Relaxed crystal structures

BaIn2As2 (P2/m), relaxed in r2SCAN+rVV10:
{"group": "P2/m", "cell": {"a": 10.303, "b": 4.311, "c": 13.365, "beta": 95.6}, "sites": [["Ba", "1a", 0, 0, 0], ["Ba", "1g", 0.5, 0, 0.5], ["Ba", "2n", 0.1853, 0.5, 0.2859], ["In", "2m", 0.1158, 0, 0.5689], ["In", "2m", 0.3935, 0, 0.0581], ["In", "2n", 0.2024, 0.5, 0.833], ["In", "2n", 0.4127, 0.5, 0.7231], ["As", "2m", 0.0559, 0, 0.7638], ["As", "2m", 0.4273, 0, 0.261], ["As", "2n", 0.2333, 0.5, 0.0347], ["As", "2n", 0.2702, 0.5, 0.5376]]}

BaAg2As4 (I4/mmm), relaxed in r2SCAN+rVV10:
{"group": "I4/mmm", "cell": {"a": 7.679, "c": 6.137}, "sites": [["Ba", "2a", 0, 0, 0], ["Ag", "4d", 0, 0.5, 0.25], ["As", "8j", 0.2731, 0.5, 0]]}

KBaMg3As3 (P4/nmm), relaxed in r2SCAN+rVV10:
{"group": "P4/nmm", "origin": 2, "cell": {"a": 4.379, "c": 21.502}, "sites": [["Mg", "2a", 0.75, 0.25, 0], ["As", "2c", 0.25, 0.25, 0.0712], ["Ba", "2c", 0.25, 0.25, 0.8422], ["As", "2c", 0.25, 0.25, 0.2452], ["Mg", "4f", 0.75, 0.25, 0.3169], ["As", "2c", 0.25, 0.25, 0.6119], ["K", "2c", 0.25, 0.25, 0.4487]]}

KBaMg3As3 (P3m1), relaxed in r2SCAN+rVV10:
{"group": "P3m1", "cell": {"a": 4.461, "c": 13.032}, "sites": [["Ba", "1a", 0, 0, 0], ["As", "1b", "1/3", "2/3", 0.1485], ["Mg", "1c", "2/3", "1/3", 0.2194], ["Mg", "1b", "1/3", "2/3", 0.3681], ["As", "1c", "2/3", "1/3", 0.4195], ["K", "1a", 0, 0, 0.5743], ["Mg", "1b", "1/3", "2/3", 0.7881], ["As", "1c", "2/3", "1/3", 0.809]]}

KBaMg3As3 (Pmmn), relaxed in r2SCAN+rVV10:
{"group": "Pmmn", "origin": 2, "cell": {"a": 4.417, "b": 4.507, "c": 21.754}, "sites": [["Mg", "2b", 0.25, 0.75, 0.0006], ["As", "2a", 0.25, 0.25, 0.0694], ["Ba", "2a", 0.25, 0.25, 0.8526], ["As", "2b", 0.25, 0.75, 0.2535], ["Mg", "2a", 0.25, 0.25, 0.3181], ["Mg", "2a", 0.25, 0.25, 0.6772], ["As", "2b", 0.25, 0.75, 0.6098], ["K", "2b", 0.25, 0.75, 0.4497]]}
